Relaxed structures: Hg0.4375Cd0.5625S/CdS0.75Te0.25 on InP(001)

Each layer is strained to the substrate's lattice, and an alloy is one quasirandom cell.

A superlattice of the two layers (Cd38Hg10S42Te6), relaxed in r2SCAN:
96
Lattice="8.3226 0 0 0 8.3226 0 0 0 36.2786" pbc="T T T"
Hg 8.304 4.157 0.58
Hg 0.032 0.002 0.672
Cd 4.13 0.146 0.843
Cd 4.173 4.005 0.756
S 2.049 4.146 2.145
S 2.044 0.024 2.25
S 6.273 0.028 2.197
S 6.274 4.126 2.171
Cd 2.079 6.212 3.627
Cd 6.242 6.233 3.602
Hg 2.043 2.128 3.715
Cd 6.29 2.083 3.677
S 4.19 2.087 5.12
S 4.166 6.236 5.079
S 8.315 6.21 5.082
S 8.304 2.096 5.196
Cd 4.168 4.173 6.566
Cd 8.32 4.192 6.62
Cd 4.161 8.312 6.551
Hg 8.314 8.271 6.596
S 2.097 4.167 8.035
S 6.23 4.186 8.046
S 2.102 8.315 8.043
S 6.212 8.3 8.058
Hg 2.083 2.081 9.525
Hg 6.234 2.087 9.509
Hg 2.097 6.238 9.543
Cd 6.241 6.236 9.535
S 4.163 2.094 11.024
S 8.316 2.094 11.003
S 4.186 6.227 11.016
S 8.314 6.228 10.993
Cd 4.186 8.318 12.44
Cd 4.159 4.164 12.491
Hg 8.32 4.163 12.52
Hg 8.285 8.321 12.47
S 2.099 8.291 13.881
S 2.101 4.181 13.98
S 6.216 4.174 13.989
S 6.214 8.312 13.964
Hg 2.137 2.024 15.375
Cd 6.224 2.076 15.413
Cd 2.085 6.284 15.42
Cd 6.235 6.249 15.458
S 0.014 2.031 16.815
S 4.175 2.038 16.918
S 0.014 6.292 16.888
S 4.143 6.295 16.916
Cd 0.105 4.127 18.208
Cd 4.054 4.17 18.296
Cd 8.294 0.043 18.39
Cd 4.193 0.001 18.472
S 2.046 4.11 19.838
S 2.051 0.042 19.856
S 6.277 0.06 19.949
Te 6.277 4.126 19.941
Cd 1.959 6.229 21.216
Cd 2.072 2.08 21.387
Cd 6.416 6.397 21.514
Cd 6.242 1.954 21.681
S 0.095 2.062 23.01
S 4.064 2.062 22.997
S 0.126 6.259 23.002
Te 4.085 6.255 22.99
Cd 0.143 4.165 24.47
Cd 0.164 8.317 24.497
Cd 4.004 0.139 24.648
Cd 4.023 4.015 24.625
S 2.038 0.019 26.209
Te 6.282 0.014 26.202
S 2.04 4.146 26.201
Te 6.285 4.15 26.209
Cd 2.067 2.073 27.685
Cd 2.075 6.254 27.656
Cd 6.243 2.081 28.048
Cd 6.229 6.246 28.03
S 0.108 2.044 29.304
S 4.049 2.046 29.31
S 0.104 6.281 29.308
S 4.042 6.282 29.311
Cd 0.177 4.152 30.683
Cd 3.966 4.165 30.714
Cd 0.044 0.017 30.827
Cd 4.105 0.002 30.858
S 6.252 0.052 32.258
Te 6.249 4.13 32.283
S 2.058 0.032 32.368
S 2.055 4.117 32.376
Cd 1.968 6.235 33.761
Cd 6.38 6.407 33.837
Cd 2.082 2.07 33.911
Cd 6.219 1.937 33.988
S 0.01 2.044 35.402
S 4.133 2.041 35.436
S 0.029 6.274 35.411
Te 4.15 6.272 35.455
